Relaxed structures from a DFT study of a Si vacancy near the interface of SiO2 on the polar faces of 4H-SiC (model 4)

They can include metastable forms and reference structures, such as a clean host or a free molecule. Learned potentials proposed many of the starting structures, and made any amorphous part.

A periodic cell (C184H16O124Si235, charge +1, net moment 1 μB), relaxed in HSE06:
559
Lattice="10.6704 11.089 0 -11.524 11.089 0 -0.2095 -0.4619 25.8273" pbc="T T T"
C -1.312 20.303 0.497
C -0.883 9.214 0.567
C 0.76 3.33 0.725
C -2.214 4.118 0.663
C -3.925 9.962 0.681
C 7.178 9.959 0.663
C -9.887 11.478 0.715
C 1.219 11.486 0.737
C -1.787 12.217 0.737
C 9.312 12.209 0.72
C -4.816 13.008 0.706
C 6.285 13.005 0.702
C 0.331 14.428 0.731
C -2.641 15.218 0.66
C 2.945 5.534 0.797
C -0.044 6.282 0.78
C -3.056 7.03 0.813
C 5.071 7.736 0.842
C -8.921 8.567 0.767
C 2.185 8.566 0.778
C -6.921 10.664 0.763
C 4.187 10.666 0.765
C 3.343 13.665 0.85
C -5.599 15.804 0.829
C 5.495 15.802 0.822
C 2.517 16.625 0.794
C -0.469 17.38 0.766
C -3.474 18.124 0.799
C -6.037 7.739 0.85
C -7.757 13.658 0.856
Si 8.935 10.441 1.222
Si 0.349 1.607 1.346
Si 1.68 6.793 1.322
Si -1.331 7.523 1.325
Si 0.803 9.748 1.326
Si -2.181 10.46 1.264
Si -5.211 11.24 1.268
Si 5.903 11.236 1.261
Si -3.075 13.468 1.31
Si 8.026 13.452 1.304
Si 1.253 17.884 1.311
Si -1.748 18.638 1.284
Si 0.349 20.828 1.285
Si 2.477 3.817 1.369
Si -0.505 4.57 1.353
Si -3.471 5.3 1.391
Si 4.646 6.006 1.377
Si -4.334 8.241 1.397
Si 6.772 8.242 1.383
Si -8.187 11.921 1.389
Si 2.927 11.931 1.393
Si -0.077 12.705 1.361
Si 2.051 14.909 1.37
Si -0.934 15.675 1.35
Si -3.892 16.403 1.39
Si 4.217 17.093 1.377
Si -7.272 8.974 1.532
Si 3.843 8.972 1.531
Si -6.08 14.146 1.536
Si 5.021 14.144 1.533
C 0.365 1.6 3.238
C -0.493 4.555 3.247
C 1.663 6.794 3.233
C -1.338 7.527 3.231
C 0.795 9.733 3.228
C 9.072 10.31 3.173
C -2.19 10.467 3.191
C -5.185 11.217 3.208
C 5.981 11.197 3.203
C -0.062 12.708 3.25
C 8.068 13.389 3.222
C -3.052 13.454 3.224
C -0.929 15.707 3.249
C 1.237 17.882 3.226
C -1.704 18.834 3.215
C 0.152 20.757 3.212
C 2.489 3.812 3.268
C -3.467 5.276 3.279
C 4.66 6.02 3.277
C -4.339 8.257 3.281
C 6.779 8.259 3.269
C -8.213 11.903 3.281
C 2.949 11.931 3.282
C 2.067 14.906 3.269
C -3.869 16.428 3.28
C 4.228 17.103 3.278
C -7.345 8.992 3.368
C 3.816 8.985 3.364
C 5.062 14.139 3.366
C -6.049 14.151 3.369
C -1.338 20.334 3.467
Si 7.282 9.953 3.839
Si 9.362 12.121 3.83
Si -1.773 12.201 3.847
Si -0.485 17.466 3.84
Si 0.783 3.322 3.872
Si -2.182 4.035 3.878
Si 2.934 5.543 3.871
Si -0.055 6.292 3.854
Si -3.042 7.019 3.88
Si -6.039 7.746 3.921
Si 5.092 7.743 3.918
Si 2.078 8.504 3.892
Si -0.915 9.243 3.857
Si -3.9 9.986 3.856
Si -6.885 10.723 3.902
Si 4.262 10.719 3.898
Si -9.948 11.407 3.859
Si 1.223 11.46 3.873
Si -4.743 12.924 3.894
Si 6.372 12.908 3.891
Si -7.78 13.65 3.916
Si 3.34 13.661 3.919
Si 0.353 14.445 3.874
Si -2.615 15.171 3.881
Si -5.585 15.903 3.918
Si 5.502 15.882 3.92
Si 2.505 16.634 3.87
Si -3.416 18.184 3.866
Si 1.566 19.594 3.879
C -0.057 6.28 5.746
C -0.912 9.244 5.748
C 7.264 9.977 5.75
C 9.337 12.133 5.742
C -1.769 12.197 5.746
C -0.506 17.428 5.745
C 0.786 3.309 5.758
C -2.185 4.032 5.766
C 2.934 5.542 5.756
C -3.046 7.014 5.767
C -6.042 7.76 5.792
C 5.09 7.756 5.792
C 2.078 8.504 5.771
C -3.898 9.984 5.753
C -6.881 10.722 5.783
C 4.252 10.721 5.78
C -9.91 11.409 5.758
C 1.227 11.461 5.76
C -4.742 12.927 5.781
C 6.364 12.918 5.78
C -7.755 13.654 5.788
C 3.353 13.669 5.79
C 0.354 14.433 5.759
C -2.614 15.155 5.769
C -5.584 15.897 5.791
C 5.5 15.886 5.792
C 2.497 16.64 5.757
C -3.423 18.144 5.765
C 1.59 19.613 5.77
Si 2.056 2.085 6.4
Si -0.905 2.805 6.402
Si 1.222 5.044 6.377
Si -1.762 5.774 6.386
Si -4.756 6.524 6.412
Si 3.364 7.267 6.395
Si 0.366 8.008 6.388
Si -2.619 8.747 6.386
Si -5.598 9.489 6.411
Si 5.523 9.48 6.412
Si -8.588 10.229 6.403
Si 2.521 10.231 6.393
Si -0.485 10.968 6.385
Si -3.465 11.697 6.409
Si 7.634 11.696 6.416
Si -6.45 12.438 6.418
Si 4.652 12.441 6.418
Si 1.64 13.194 6.397
Si -1.342 13.916 6.401
Si 6.781 14.648 6.415
Si -4.313 14.652 6.415
Si -7.311 15.396 6.391
Si 3.784 15.399 6.395
Si 0.792 16.156 6.381
Si -2.187 16.873 6.396
Si -5.163 17.624 6.415
Si 2.914 18.358 6.398
Si 10.61 10.965 6.457
Si -0.067 19.101 6.463
Si -3.04 19.838 6.46
C -0.059 -0.122 8.313
C 2.071 2.095 8.281
C -0.912 2.811 8.303
C -3.888 3.562 8.309
C 1.224 5.04 8.259
C -1.767 5.776 8.275
C -4.763 6.524 8.293
C 6.347 6.525 8.295
C -7.745 7.269 8.281
C 3.366 7.264 8.278
C 0.368 8.008 8.279
C -2.621 8.747 8.278
C 8.482 8.75 8.316
C -5.596 9.488 8.308
C 5.512 9.488 8.308
C -8.585 10.23 8.289
C 2.518 10.231 8.281
C -0.482 10.974 8.276
C -3.467 11.698 8.304
C 7.63 11.698 8.309
C -6.447 12.434 8.309
C 4.65 12.437 8.308
C 1.646 13.197 8.279
C -1.338 13.911 8.303
C -4.312 14.651 8.309
C -7.304 15.389 8.268
C 3.788 15.395 8.271
C 0.792 16.143 8.262
C -2.192 16.87 8.283
C -0.067 19.103 8.319
Si 0.794 3.332 8.919
Si -2.18 4.059 8.935
Si -5.181 4.794 8.911
Si 2.937 5.527 8.878
Si -0.055 6.269 8.883
Si -3.054 7.015 8.889
Si -6.036 7.764 8.921
Si 5.064 7.763 8.923
Si -9.005 8.507 8.914
Si 2.085 8.501 8.891
Si -0.915 9.252 8.892
Si -3.885 9.978 8.938
Si -6.876 10.712 8.945
Si 4.218 10.713 8.94
Si -9.855 11.47 8.911
Si 1.231 11.471 8.889
Si -1.767 12.183 8.94
Si -4.741 12.929 8.944
Si 6.351 12.935 8.948
Si -7.733 13.67 8.896
Si 3.36 13.673 8.896
Si 0.365 14.424 8.918
Si -2.606 15.144 8.94
Si -5.604 15.878 8.911
Si 2.506 16.619 8.884
Si -0.488 17.35 8.905
Si -3.479 18.093 8.911
Si -1.343 20.342 8.945
Si -1.352 1.101 8.961
Si 7.205 9.989 8.959
C 2.94 5.512 10.741
C 2.511 16.603 10.745
C 0.793 3.34 10.811
C -2.172 4.063 10.837
C -5.186 4.785 10.791
C -0.05 6.268 10.752
C -3.06 7.013 10.754
C -6.041 7.765 10.812
C 5.06 7.765 10.813
C -9.014 8.498 10.78
C 2.085 8.496 10.765
C -0.911 9.258 10.768
C -3.886 9.981 10.838
C -6.883 10.704 10.847
C 4.216 10.704 10.844
C -9.859 11.482 10.771
C 1.238 11.483 10.756
C -1.775 12.18 10.844
C -4.742 12.932 10.838
C 6.355 12.933 10.841
C -7.731 13.664 10.763
C 3.366 13.665 10.763
C 0.366 14.432 10.811
C -2.6 15.153 10.841
C -5.612 15.875 10.791
C -0.478 17.358 10.768
C -3.485 18.102 10.769
C -1.338 20.348 10.801
C -1.35 1.091 10.857
C 7.212 9.983 10.851
Si 1.668 6.75 11.345
Si -1.334 7.513 11.319
Si -1.762 18.599 11.341
Si 0.369 1.61 11.417
Si 2.526 3.788 11.412
Si -3.484 5.289 11.411
Si -6.471 6.027 11.393
Si 4.626 6.026 11.392
Si -4.32 8.252 11.427
Si 6.774 8.252 11.437
Si -10.282 9.758 11.374
Si 0.812 9.757 11.351
Si -8.152 11.971 11.438
Si 2.941 11.97 11.43
Si -0.058 12.696 11.407
Si -6.053 14.148 11.442
Si 5.043 14.149 11.444
Si 2.098 14.875 11.412
Si -3.912 16.373 11.419
Si 1.243 17.837 11.358
Si -2.613 2.349 11.497
Si -0.469 4.585 11.494
Si -7.332 8.976 11.489
Si 3.761 8.976 11.482
Si -2.181 10.445 11.518
Si 8.913 10.449 11.541
Si -5.168 11.209 11.481
Si 5.924 11.212 11.487
Si -3.038 13.432 11.491
Si -0.896 15.669 11.503
C -1.342 7.511 13.133
C 1.705 6.694 13.183
C -10.242 9.808 13.209
C 0.854 9.806 13.189
C 1.278 17.783 13.194
C -1.769 18.599 13.152
C 0.353 1.614 13.269
C 2.644 3.662 13.31
C -3.523 5.275 13.29
C -6.492 6.029 13.259
C 4.605 6.03 13.259
C -4.314 8.244 13.315
C 6.782 8.244 13.322
C 2.98 12.127 13.345
C -0.073 12.702 13.261
C 2.217 14.749 13.31
C -3.951 16.362 13.295
C -2.63 2.361 13.414
C -5.171 11.211 13.377
C 5.924 11.212 13.382
C -8.115 12.129 13.351
C -3.056 13.447 13.409
C -6.215 14.099 13.356
C 4.882 14.1 13.357
C -0.439 4.612 13.493
C -7.359 8.976 13.457
C 3.736 8.976 13.452
C -2.172 10.412 13.54
C -0.866 15.698 13.5
C 8.924 10.414 13.555
Si -2.991 7.014 13.812
C -7.741 13.666 13.772
C 3.355 13.664 13.77
Si -3.422 18.101 13.822
Si -5.277 4.774 13.885
Si 2.937 5.459 13.867
Si 0.009 6.482 13.92
Si -6.003 7.706 13.924
Si 5.089 7.706 13.926
Si 1.905 8.426 13.913
Si -0.74 9.104 13.926
Si -9.848 11.518 13.871
Si 1.246 11.513 13.86
Si -5.707 15.862 13.887
Si 2.514 16.544 13.869
Si -0.417 17.568 13.933
Si 1.481 19.513 13.925
Si -1.166 20.193 13.944
Si -1.313 1.111 14.005
Si 0.868 3.287 13.957
Si -2.225 4.118 14.015
Si -6.904 10.757 13.97
Si 4.188 10.757 13.968
Si -1.739 12.196 13.995
Si -4.79 12.95 14.005
Si 6.305 12.953 14.009
Si 0.441 14.371 13.958
Si -2.654 15.201 14.018
Si -3.959 9.936 14.06
Si 7.134 9.938 14.069
H -7.758 13.683 14.863
H 3.336 13.678 14.861
C 0.388 8.014 15.13
C -0.035 19.1 15.144
O -2.653 6.978 15.42
O -3.088 18.063 15.43
O -5.439 4.896 15.511
O 2.809 5.432 15.496
O -5.728 7.496 15.535
O 5.365 7.494 15.537
O -10.022 11.544 15.514
O 1.071 11.534 15.505
O -5.874 15.983 15.512
O 2.391 16.511 15.498
O -1.035 1.216 15.632
O 0.888 3.024 15.598
O -2.482 4.356 15.636
O -6.852 10.672 15.609
O 4.237 10.671 15.607
O -1.464 12.298 15.624
O -4.603 13.008 15.632
O 6.495 13.01 15.636
O 0.462 14.102 15.597
O -2.917 15.438 15.637
O -4.345 9.855 15.682
O 6.744 9.855 15.689
Si 0.474 1.546 16.172
H 0.393 8.071 16.211
Si 0.045 12.623 16.166
H -0.029 19.157 16.225
Si -2.638 5.749 16.481
Si -5.489 6.2 16.493
Si 5.602 6.197 16.495
Si -3.073 16.829 16.485
Si -5.657 10.207 16.61
Si 5.429 10.209 16.612
Si 2.889 5.488 17.107
Si 2.469 16.575 17.107
Si -4.811 12.932 17.23
Si 6.286 12.932 17.234
O -4.054 6.022 17.276
O -4.488 17.103 17.281
O -1.317 5.747 17.396
O -1.747 16.823 17.392
O 1.438 6.091 17.525
O -6.796 6.259 17.453
O 4.296 6.258 17.456
O 1.013 17.176 17.514
O -5.276 11.438 17.567
O 5.81 11.442 17.567
O -6.019 13.94 17.566
O 5.084 13.946 17.571
O 0.573 1.467 17.758
O -6.246 9.197 17.754
O 4.838 9.198 17.754
O 0.139 12.541 17.752
O 3.19 4.104 17.888
O 2.768 15.196 17.896
Si -0.027 6.212 18.229
O -3.526 13.115 18.211
O 7.573 13.109 18.212
Si -0.452 17.292 18.217
O -0.777 18.85 18.537
O -0.35 7.768 18.558
Si -7.064 14.514 18.645
Si 4.039 14.519 18.652
O -0.6 10.384 19.131
O -1.018 21.47 19.11
Si 0.239 0.873 19.217
Si -0.193 11.965 19.219
Si -6.526 9.613 19.31
Si 4.557 9.618 19.309
O 0.038 5.25 19.55
O -7.592 10.819 19.483
O 3.492 10.824 19.473
O -7.781 13.37 19.482
O 3.323 13.375 19.489
O -0.382 16.329 19.534
Si -0.027 8.954 19.608
Si -0.448 20.037 19.583
O -9.519 8.99 19.729
O -6.134 15.393 19.663
O 4.97 15.398 19.669
O -0.991 1.761 19.8
O 1.572 9.004 19.754
O -1.421 12.858 19.799
Si 8.062 13.049 19.772
Si -3.039 13.051 19.771
O -5.147 9.975 20.01
O 5.937 9.99 20.002
O -9.942 12.025 20.12
O 1.152 12.039 20.119
O 2.239 6.466 20.238
O -7.078 8.35 20.167
O 4.012 8.361 20.18
Si -8.324 12.061 20.2
Si 2.77 12.066 20.198
O 1.82 17.542 20.221
O -3.18 3.366 20.383
O -3.612 14.458 20.381
Si -8.576 8.009 20.598
Si 2.515 8.02 20.619
O -3.588 11.843 20.719
O 7.513 11.841 20.719
Si 0.649 16.537 20.743
Si 1.068 5.46 20.76
Si -5.089 14.978 20.843
Si 6.015 14.979 20.849
O 8.235 9.269 20.916
O -2.851 9.28 20.952
O -0.964 19.572 21.047
O -0.534 8.49 21.075
Si -4.045 10.34 21.089
Si 7.049 10.337 21.074
O 1.783 4.16 21.414
O 1.36 15.239 21.404
O -5.725 13.698 21.591
O 5.375 13.698 21.593
O -2.522 6.758 21.745
O -2.956 17.84 21.724
Si -1.945 8.266 21.804
O -7.885 12.192 21.767
O 3.215 12.186 21.764
Si -2.379 19.349 21.768
O -4.544 5.143 21.862
O -4.98 16.232 21.856
O 0.377 6.186 22.032
O -0.046 17.267 22.009
O -8.959 8.204 22.175
O 2.135 8.211 22.198
Si -6.956 13.273 22.52
Si 4.143 13.267 22.517
O -4.56 10.067 22.608
O 6.542 10.06 22.595
Si -4.043 17.195 22.741
Si -3.614 6.107 22.753
Si 2.432 4.378 22.9
O -7.739 14.626 22.938
O 3.356 14.617 22.938
Si 2.004 15.459 22.893
Si 1.376 7.028 23.02
Si 0.952 18.109 22.995
O 2.591 5.956 23.303
O 2.165 17.039 23.288
O -4.467 7.378 23.383
O 6.629 7.375 23.373
O -1.897 8.575 23.409
O -2.326 19.671 23.369
Si -4.856 8.944 23.742
Si 6.24 8.941 23.729
O -2.879 5.175 23.904
O -6.328 12.668 23.895
O 4.772 12.66 23.892
O -3.305 16.266 23.892
O -6.46 9.031 23.977
O 4.638 9.036 23.973
O 0.979 1.434 24.128
O -0.976 3.274 24.114
O 1.485 3.918 24.1
O -11.098 10.067 24.055
O -0.012 10.064 24.102
O 0.549 12.52 24.143
O -3.87 13.641 24.076
O 7.228 13.64 24.075
O -1.405 14.363 24.115
O 1.054 15.004 24.093
O -0.089 18.562 24.148
O 0.338 7.474 24.18
O -8.547 10.755 24.167
O 2.544 10.753 24.178
Si -0.717 8.683 24.523
Si -1.139 19.777 24.471
Si -2.45 3.739 24.593
Si -2.878 14.832 24.589
Si 0.47 2.853 24.703
Si -10.05 11.099 24.683
Si 1.046 11.099 24.708
Si 0.041 13.943 24.709
Si -7.633 9.628 24.898
Si 3.468 9.63 24.901
Si -5.256 13.377 24.879
Si 5.841 13.374 24.875
O 7.035 9.45 25.052
O -4.068 9.452 25.068
O -8.652 8.342 25.228
O 2.455 8.34 25.238
O -5.773 14.933 25.257
O 5.316 14.927 25.251
H 9.112 11.768 25.448
H 2.768 5.081 25.534
H -0.253 5.81 25.513
H -3.307 6.561 25.55
H -1.986 11.769 25.465
H 2.339 16.169 25.531
H -0.676 16.906 25.499
H -3.725 17.648 25.536
H -6.31 7.291 25.586
H 4.797 7.285 25.578
H -7.894 13.199 25.591
H 3.204 13.213 25.585
